Relaxed structures: Pnma NiSi(111) on C2/m CuAl(001)

2 cells of NiSi(111) on 3 of CuAl(001), with [01-1] along [110]; the film is strained by +0.6% and −4.8% in the plane and +1.7% along its normal. The learned potential PET-MAD placed the film on the substrate, for up to three pairs of terminations. DFT then relaxed up to 6 Å on each side of the interface, with the rest of the substrate held and the rest of the film rigid, and the same atoms of each slab alone.

The interface (45 Al, 45 Cu, 40 Ni and 40 Si atoms), relaxed in r2SCAN+rVV10:
170
Lattice="-2.0311 5.966 0 -10.1554 -5.966 0 0 0 40.96" pbc="T T F"
Cu -10.163 -5.676 6.585
Al -8.131 -4.28 6.579
Cu -8.132 0.29 6.585
Cu -4.069 0.29 6.585
Al -6.1 1.686 6.579
Al -2.038 1.685 6.579
Al -10.161 -1.084 6.724
Al -6.099 -1.084 6.724
Al -2.037 -1.084 6.724
Cu -10.16 -3.472 7.729
Cu -6.098 -3.472 7.729
Cu -4.067 2.494 7.729
Cu -8.129 -1.928 7.776
Cu -4.067 -1.928 7.776
Cu -2.036 4.038 7.776
Al -10.156 -5.78 9.071
Al -8.125 0.186 9.071
Al -4.062 0.186 9.071
Al -8.126 -3.759 9.316
Al -6.095 2.207 9.316
Al -2.032 2.207 9.316
Al -10.159 -1.786 9.562
Al -6.097 -1.786 9.562
Al -4.066 4.18 9.562
Cu -10.157 -4.033 10.81
Cu -10.157 0.324 10.777
Cu -6.095 0.324 10.777
Cu -2.033 0.324 10.777
Cu -8.126 1.933 10.81
Cu -4.064 1.933 10.81
Al -8.124 -3.282 12.118
Cu -10.155 -1.838 12.092
Cu -6.093 -1.838 12.092
Al -8.124 -0.394 12.066
Al -4.062 -0.394 12.066
Al -6.093 2.684 12.118
Al -2.031 2.684 12.118
Cu -4.062 4.128 12.092
Al -2.031 5.571 12.066
Cu -10.155 -3.979 13.437
Cu -10.155 0.349 13.37
Cu -6.093 0.349 13.37
Cu -2.031 0.349 13.37
Cu -8.124 1.987 13.437
Cu -4.062 1.987 13.437
Al -10.155 -1.897 14.681
Al -6.093 -1.897 14.681
Al -4.062 4.069 14.681
Al -10.155 -5.853 14.897
Al -8.124 0.113 14.897
Al -4.062 0.113 14.897
Al -8.124 -3.843 15.112
Al -6.093 2.123 15.112
Al -2.031 2.123 15.112
Cu -8.124 -1.762 16.356
Cu -4.062 -1.762 16.356
Cu -10.155 -0.124 16.424
Cu -6.093 -0.124 16.424
Cu -2.031 -0.124 16.424
Cu -2.031 4.204 16.356
Cu -8.117 -3.925 17.687
Al -10.151 -2.493 17.661
Al -6.059 -2.418 17.739
Al -8.119 0.636 17.719
Al -4.063 0.613 17.665
Cu -2.032 2.036 17.692
Cu -6.091 2.098 17.656
Al -4.08 3.532 17.733
Al -10.166 -5.381 17.764
Cu -10.151 -0.175 18.948
Cu -8.098 -1.765 18.954
Cu -6.123 -0.068 19.004
Cu -2.009 4.19 18.987
Cu -2.016 -0.192 19.076
Cu -4.082 -1.558 19.158
Al -6.563 2.189 20.088
Al -8.09 -4.057 20.167
Al -1.697 1.945 20.224
Al -4.191 0.785 20.437
Al -10.084 -1.941 20.509
Al -8.092 0.025 20.575
Al -3.856 3.707 20.677
Al -2.072 5.827 20.823
Al -5.941 -1.549 21.022
Cu -8.108 -2.305 21.755
Cu -3.672 -1.105 21.76
Cu -9.945 -3.977 21.906
Ni -10.033 0.14 21.992
Cu -8.267 2.015 21.951
Cu -5.278 2.314 22.105
Cu -1.74 3.634 22.064
Ni -2.821 1.441 22.461
Ni -1.516 -0.842 22.852
Ni -7.484 -0.354 22.905
Si -5.298 -0.601 23.514
Si -11.557 -0.46 23.517
Ni -9.757 -1.979 23.677
Si -7.386 -2.584 23.941
Si -7.006 2.111 23.885
Si -1.024 2.155 23.923
Si -3.397 3.162 23.925
Ni -5.596 3.864 23.973
Ni -8.831 -4.345 24.176
Si -9.105 0.182 24.336
Ni -4.749 1.445 24.309
Si -2.945 0.071 24.353
Ni -0.733 0.287 25.14
Ni -6.798 0.267 25.174
Ni -1.677 3.911 25.317
Ni -5.7 -2.098 25.359
Si -9.548 -1.883 25.974
Si -3.43 -1.869 26.15
Ni -7.747 -3.298 26.28
Ni -3.684 2.68 26.338
Si -9.13 -5.043 26.437
Si -5.074 0.913 26.501
Si -1.41 2.021 26.549
Si -7.498 1.976 26.567
Ni -8.895 0.225 26.678
Ni -2.79 0.267 26.704
Si -7.109 -1.196 26.935
Si -3.041 4.794 26.944
Ni -10.919 -1.01 27.614
Ni -4.84 -1.014 27.658
Ni -9.834 -3.344 27.889
Ni -5.779 2.614 27.935
Si -7.583 -3.156 28.62
Si -3.521 2.81 28.62
Ni -7.831 1.385 28.852
Ni -1.738 1.385 28.852
Si -9.226 -0.325 29.005
Si -3.133 -0.325 29.005
Si -9.609 -5.286 29.076
Si -5.546 0.68 29.076
Ni -6.943 -1.03 29.229
Ni -2.88 4.936 29.229
Si -11.253 -2.454 29.462
Si -5.16 -2.454 29.462
Ni -8.997 -2.271 30.167
Ni -4.934 3.695 30.167
Ni -7.896 -4.621 30.433
Ni -3.834 1.345 30.433
Si -7.651 1.477 31.138
Si -1.558 1.477 31.138
Ni -11.979 0.064 31.331
Ni -5.885 0.064 31.331
Si -7.263 -1.696 31.524
Si -3.2 4.27 31.524
Ni -11.066 -2.338 31.741
Ni -4.973 -2.338 31.741
Si -9.678 -0.551 31.667
Si -3.584 -0.551 31.667
Si -9.301 -3.779 31.998
Si -5.238 2.187 31.998
Ni -6.998 -3.634 32.683
Ni -2.936 2.331 32.683
Ni -7.893 0.012 33.021
Ni -1.8 0.012 33.021
Si -11.773 0.029 33.684
Si -5.68 0.029 33.684
Ni -9.89 -1.276 33.872
Ni -3.797 -1.276 33.872
Si -5.328 -2.89 34.115
Si -1.266 3.076 34.115
Ni -9.211 -3.688 34.22
Si -7.644 -1.962 34.197
Ni -5.149 2.278 34.22
Si -3.582 4.004 34.197
Si -9.523 0.862 34.464
Si -3.43 0.861 34.464

The strained slab of Pnma NiSi(111) alone (40 Ni and 40 Si atoms), relaxed in r2SCAN+rVV10:
80
Lattice="-2.0311 5.966 0 -10.1554 -5.966 0 0 0 25.6" pbc="T T F"
Ni -8.83 1.394 6.947
Ni -2.723 1.381 6.947
Ni -7.523 -0.698 7.248
Ni -1.424 -0.718 7.257
Si -11.406 -0.61 7.644
Si -5.317 -0.629 7.645
Si -7.009 2.087 7.94
Si -0.914 2.096 7.942
Si -7.441 -2.754 8.034
Ni -9.682 -2.093 8.038
Ni -3.589 -2.106 8.041
Si -3.383 3.192 8.035
Ni -8.88 -4.47 8.41
Ni -4.819 1.48 8.406
Si -9.135 0.031 8.633
Si -3.042 0.02 8.631
Ni -6.784 0.23 9.358
Ni -0.691 0.237 9.355
Ni -5.73 -2.138 9.494
Ni -1.672 3.834 9.486
Si -9.549 -1.959 10.26
Si -3.455 -1.958 10.263
Ni -7.743 -3.342 10.488
Ni -3.682 2.624 10.487
Si -9.117 -5.107 10.636
Si -5.054 0.858 10.636
Si -7.494 1.942 10.704
Si -1.402 1.948 10.703
Ni -8.877 0.186 10.891
Ni -2.783 0.188 10.89
Si -7.091 -1.244 11.11
Si -3.029 4.724 11.107
Ni -10.924 -1.068 11.821
Ni -4.83 -1.068 11.823
Ni -9.84 -3.412 12.093
Ni -5.777 2.553 12.094
Si -7.581 -3.217 12.799
Si -3.519 2.749 12.799
Ni -7.83 1.324 13.032
Ni -1.736 1.324 13.032
Si -9.225 -0.386 13.185
Si -3.131 -0.386 13.185
Si -9.607 -5.347 13.255
Si -5.545 0.619 13.255
Ni -6.941 -1.091 13.408
Ni -2.879 4.875 13.408
Si -11.251 -2.515 13.641
Si -5.158 -2.515 13.641
Ni -8.995 -2.333 14.346
Ni -4.933 3.634 14.346
Ni -9.925 1.284 14.612
Ni -3.832 1.284 14.612
Si -7.649 1.416 15.317
Si -1.556 1.416 15.317
Ni -11.977 0.003 15.51
Ni -5.883 0.003 15.51
Si -7.261 -1.757 15.703
Si -3.199 4.209 15.703
Si -9.676 -0.612 15.846
Si -3.583 -0.612 15.846
Ni -11.064 -2.399 15.92
Ni -4.971 -2.399 15.92
Si -9.299 -3.84 16.177
Si -5.237 2.126 16.177
Ni -6.996 -3.696 16.862
Ni -2.934 2.27 16.862
Ni -7.892 -0.049 17.2
Ni -1.798 -0.049 17.2
Si -11.771 -0.032 17.864
Si -5.678 -0.032 17.864
Ni -9.889 -1.337 18.051
Ni -3.795 -1.337 18.051
Si -5.326 -2.951 18.294
Si -1.264 3.015 18.294
Ni -9.209 -3.749 18.399
Si -7.642 -2.023 18.377
Ni -5.147 2.217 18.399
Si -3.58 3.943 18.377
Si -9.521 0.8 18.643
Si -3.428 0.8 18.643

The interface (45 Al, 45 Cu, 40 Ni and 40 Si atoms), relaxed in r2SCAN+rVV10:
170
Lattice="-2.0311 5.966 0 -10.1554 -5.966 0 0 0 43.2" pbc="T T F"
Cu -10.156 -3.545 7.48
Cu -6.094 -3.545 7.48
Cu -8.128 -1.934 7.527
Cu -4.066 -1.934 7.527
Cu -4.063 2.421 7.48
Cu -2.035 4.031 7.527
Al -10.158 -5.785 8.606
Al -8.127 0.181 8.606
Al -4.065 0.181 8.606
Al -8.126 -3.955 8.678
Al -6.095 2.011 8.678
Al -2.033 2.011 8.678
Al -10.162 -1.706 9.015
Al -6.099 -1.706 9.015
Al -4.068 4.26 9.015
Cu -10.158 -4.007 10.343
Cu -10.157 0.346 10.346
Cu -6.095 0.346 10.346
Cu -2.033 0.346 10.346
Cu -8.127 1.959 10.343
Cu -4.065 1.959 10.343
Al -8.125 -3.262 11.619
Cu -10.158 -1.835 11.608
Cu -6.096 -1.835 11.608
Al -8.125 -0.408 11.566
Al -4.063 -0.408 11.566
Al -6.094 2.704 11.619
Al -2.032 2.704 11.619
Cu -4.065 4.131 11.608
Al -2.031 5.558 11.566
Cu -10.155 -3.979 12.941
Cu -10.155 0.349 12.873
Cu -6.093 0.349 12.873
Cu -2.031 0.349 12.873
Cu -8.124 1.987 12.941
Cu -4.062 1.987 12.941
Al -10.155 -1.897 14.185
Al -6.093 -1.897 14.185
Al -4.062 4.069 14.185
Al -10.155 -5.853 14.4
Al -8.124 0.113 14.4
Al -4.062 0.113 14.4
Al -8.124 -3.843 14.616
Al -6.093 2.123 14.616
Al -2.031 2.123 14.616
Cu -8.124 -1.762 15.86
Cu -4.062 -1.762 15.86
Cu -10.155 -0.124 15.927
Cu -6.093 -0.124 15.927
Cu -2.031 -0.124 15.927
Cu -2.031 4.204 15.86
Al -10.155 -5.346 17.231
Cu -8.124 -3.902 17.205
Al -10.155 -2.458 17.18
Al -6.093 -2.458 17.18
Al -8.124 0.62 17.231
Al -4.062 0.62 17.231
Cu -6.093 2.064 17.205
Cu -2.031 2.064 17.205
Al -4.062 3.508 17.18
Cu -8.123 -1.723 18.477
Cu -4.074 -1.74 18.532
Cu -6.099 -0.111 18.511
Cu -2.018 -0.086 18.523
Cu -2.01 4.247 18.497
Cu -10.147 -0.111 18.552
Al -8.098 -3.994 19.773
Al -6.103 1.94 19.78
Al -1.991 1.995 19.757
Al -4.03 3.997 19.947
Al -6.143 -1.948 20.034
Al -10.131 -1.958 20.052
Al -4.046 0.104 20.176
Al -10.159 -5.938 20.252
Al -8.127 0.002 20.256
Cu -4.071 -2.096 21.298
Cu -4.062 2.16 21.428
Cu -10.066 -3.863 21.474
Cu -8.093 -2.29 21.532
Cu -8.056 2.061 21.482
Cu -2.015 3.738 21.533
Al -1.96 1.473 22.586
Al -10.095 1.177 22.73
Al -4.161 4.484 22.721
Cu -7.962 -0.292 22.827
Cu -4.214 0.043 22.764
Cu -2.014 5.859 22.776
Al -5.962 1.98 22.908
Al -5.906 -1.788 22.97
Al -10.179 -1.903 23.114
Ni -8.002 -2.643 24.002
Ni -8.104 1.804 23.977
Ni -3.719 2.432 23.951
Ni -2.451 0.238 24.486
Si -6.547 0.349 24.808
Si -0.341 0.881 24.896
Ni -10.908 -0.645 25.065
Si -2.056 3.442 25.137
Ni -4.686 -0.923 25.161
Si -4.515 4.152 25.292
Si -8.687 -0.998 25.405
Ni -5.985 2.522 25.425
Si -8.103 -4.455 25.522
Ni -9.965 -2.995 25.533
Si -6.166 -2.537 25.458
Si -4.11 1.181 25.781
Ni -7.977 1.386 26.476
Ni -1.838 1.582 26.485
Ni -2.885 5.16 26.562
Ni -6.863 -0.859 26.786
Si -10.743 -0.669 27.347
Si -4.577 -0.655 27.453
Ni -8.919 -2.039 27.691
Ni -4.857 3.856 27.655
Si -10.289 -3.772 27.798
Si -6.231 2.103 27.768
Si -6.645 -2.789 27.925
Si -2.575 3.278 27.858
Ni -8.052 -4.501 27.966
Ni -3.933 1.486 28.056
Si -2.172 0.041 28.25
Si -8.302 0.06 28.317
Ni -10.067 -5.731 28.935
Ni -6.002 0.212 28.994
Ni -11.015 -2.101 29.25
Ni -4.91 -2.14 29.251
Si -8.752 -1.925 29.958
Si -4.69 4.041 29.958
Ni -6.97 -3.35 30.19
Ni -2.908 2.616 30.19
Si -10.396 0.906 30.343
Si -4.303 0.906 30.343
Si -10.778 -4.055 30.414
Si -6.716 1.911 30.414
Ni -8.112 0.201 30.567
Ni -2.019 0.201 30.567
Si -6.329 -1.223 30.799
Si -2.267 4.743 30.799
Ni -10.166 -1.04 31.504
Ni -4.073 -1.04 31.504
Ni -9.066 -3.39 31.771
Ni -5.003 2.576 31.771
Si -6.79 -3.258 32.475
Si -2.728 2.708 32.475
Ni -7.055 1.295 32.669
Ni -0.962 1.295 32.669
Si -8.432 -0.465 32.861
Si -2.339 -0.465 32.861
Si -10.847 0.68 33.005
Si -4.754 0.68 33.005
Ni -6.142 -1.106 33.078
Ni -2.08 4.86 33.078
Si -10.47 -2.548 33.336
Si -4.377 -2.548 33.336
Ni -8.168 -2.403 34.02
Ni -4.105 3.563 34.02
Ni -9.063 1.243 34.359
Ni -2.97 1.243 34.359
Si -6.85 1.26 35.022
Si -0.756 1.26 35.022
Ni -11.06 -0.045 35.209
Ni -4.967 -0.045 35.209
Si -6.497 -1.659 35.452
Si -8.813 -0.731 35.535
Si -2.72 -0.731 35.535
Si -2.435 4.307 35.452
Ni -10.38 -2.456 35.558
Ni -4.287 -2.456 35.558
Si -8.662 -3.873 35.802
Si -4.599 2.093 35.802

The interface (45 Al, 45 Cu, 40 Ni and 40 Si atoms), relaxed in r2SCAN+rVV10:
170
Lattice="-2.0311 5.966 0 -10.1554 -5.966 0 0 0 40.96" pbc="T T F"
Al -10.158 -5.921 6.559
Al -8.13 -3.676 6.569
Al -8.127 0.045 6.559
Al -4.065 0.045 6.559
Al -6.099 2.29 6.569
Al -2.037 2.29 6.569
Al -10.162 -1.829 6.924
Al -6.1 -1.829 6.924
Al -4.069 4.137 6.924
Cu -10.157 0.354 8.124
Cu -6.095 0.354 8.124
Cu -2.033 0.354 8.124
Cu -10.158 -4.003 8.16
Cu -8.127 1.963 8.16
Cu -4.065 1.963 8.16
Al -8.126 -0.382 9.434
Al -4.064 -0.382 9.434
Al -2.033 5.584 9.434
Al -8.127 -3.258 9.47
Cu -10.16 -1.816 9.501
Cu -6.098 -1.816 9.501
Al -6.096 2.708 9.47
Al -2.033 2.708 9.47
Cu -4.066 4.15 9.501
Cu -10.158 -3.987 10.783
Cu -10.157 0.366 10.76
Cu -6.095 0.366 10.76
Cu -2.033 0.366 10.76
Cu -8.126 1.979 10.783
Cu -4.064 1.979 10.783
Al -10.155 -1.897 12.03
Al -6.093 -1.897 12.03
Al -4.062 4.069 12.03
Al -10.155 -5.853 12.246
Al -8.124 0.113 12.246
Al -4.062 0.113 12.246
Al -8.124 -3.843 12.461
Al -6.093 2.123 12.461
Al -2.031 2.123 12.461
Cu -8.124 -1.762 13.706
Cu -4.062 -1.762 13.706
Cu -2.031 4.204 13.706
Cu -10.155 -0.124 13.773
Cu -6.093 -0.124 13.773
Cu -2.031 -0.124 13.773
Al -10.155 -2.458 15.025
Al -6.093 -2.458 15.025
Al -4.062 3.508 15.025
Al -10.155 -5.346 15.077
Cu -8.124 -3.902 15.051
Al -8.124 0.62 15.077
Al -4.062 0.62 15.077
Cu -6.093 2.064 15.051
Cu -2.031 2.064 15.051
Cu -8.124 -1.714 16.329
Cu -4.062 -1.714 16.329
Cu -2.031 4.252 16.329
Cu -10.155 -0.077 16.396
Cu -6.093 -0.077 16.396
Cu -2.031 -0.077 16.396
Al -2.04 2.074 17.534
Al -8.095 -3.912 17.641
Al -6.068 2.012 17.608
Al -4.009 4.049 17.924
Al -10.143 -5.865 17.97
Al -10.159 -1.89 17.981
Al -6.109 -1.851 17.957
Al -4.063 0.086 18.034
Al -8.153 0.073 18.054
Cu -4.055 -2.141 19.235
Cu -10.035 -3.857 19.324
Cu -4.171 2.111 19.349
Cu -8.001 2.174 19.377
Cu -8.013 -2.182 19.476
Cu -2.054 3.524 19.55
Al -2.013 0.979 19.986
Al -6.382 0.43 20.098
Al -9.914 0.953 20.274
Cu -12.131 -0.127 20.398
Cu -4.058 -0.13 20.635
Al -10.138 -1.716 20.755
Al -4.129 4.376 20.869
Al -5.83 -1.949 21.335
Cu -5.793 2.532 21.27
Cu -8.071 -0.762 21.525
Cu -3.344 2.083 21.744
Cu -10.729 -3.988 21.781
Cu -8.095 -3.204 21.918
Cu -7.958 1.553 21.894
Cu -2.002 4.176 22.076
Ni -10.843 0.347 22.497
Ni -5.423 0.445 22.515
Ni -3.887 -1.566 22.853
Ni -9.858 -1.96 23.128
Si -3.757 4.131 23.581
Si -7.704 -1.547 23.69
Si -3.437 0.888 23.749
Si -5.765 2.286 23.826
Ni -5.969 -2.991 23.864
Si -9.375 1.171 23.929
Ni -1.956 2.61 23.89
Si -9.774 -4.03 23.953
Ni -1.085 0.28 24.206
Ni -7.198 0.56 24.26
Si -11.464 -1.069 24.378
Si -5.387 -0.865 24.438
Ni -3.12 -0.837 25.161
Ni -9.215 -0.745 25.207
Ni -8.183 -3.117 25.358
Ni -4.09 2.722 25.358
Si -5.859 -2.959 26.102
Si -1.812 2.982 26.103
Ni -10.179 -4.394 26.342
Ni -6.088 1.598 26.35
Si -1.394 -0.188 26.468
Si -7.47 -0.138 26.499
Si -9.932 0.95 26.581
Si -3.803 0.879 26.582
Ni -11.312 -0.834 26.701
Ni -5.194 -0.84 26.744
Si -9.552 -2.262 26.962
Si -5.433 3.689 26.957
Ni -7.264 -2.084 27.65
Ni -3.187 3.862 27.669
Ni -8.194 1.547 27.941
Ni -2.095 1.521 27.945
Si -10.001 -4.241 28.646
Si -5.939 1.725 28.646
Ni -10.25 0.3 28.878
Ni -4.157 0.3 28.878
Si -11.645 -1.41 29.031
Si -5.552 -1.41 29.031
Si -7.965 -0.405 29.102
Si -1.872 -0.405 29.102
Ni -9.361 -2.115 29.255
Ni -5.299 3.851 29.255
Si -7.578 -3.54 29.488
Si -3.516 2.426 29.488
Ni -7.353 2.609 30.193
Ni -1.26 2.609 30.193
Ni -6.252 0.259 30.459
Ni -0.159 0.259 30.459
Si -10.07 0.391 31.164
Si -3.977 0.391 31.164
Ni -8.304 -1.022 31.357
Ni -2.211 -1.022 31.357
Si -9.681 -2.781 31.55
Si -5.619 3.185 31.55
Si -6.003 -1.636 31.693
Si -1.941 4.329 31.693
Ni -7.391 -3.423 31.767
Ni -3.329 2.543 31.767
Si -7.657 1.101 32.024
Si -1.564 1.101 32.024
Ni -9.417 -4.72 32.709
Ni -5.354 1.246 32.709
Ni -10.312 -1.073 33.047
Ni -4.219 -1.073 33.047
Si -8.099 -1.057 33.711
Si -2.006 -1.057 33.711
Ni -6.216 -2.361 33.898
Ni -2.154 3.605 33.898
Si -7.746 -3.975 34.141
Si -3.684 1.99 34.141
Si -10.062 -3.047 34.224
Ni -7.567 1.193 34.246
Ni -1.474 1.193 34.246
Si -6 2.919 34.224
Si -11.942 -0.224 34.49
Si -5.849 -0.224 34.49
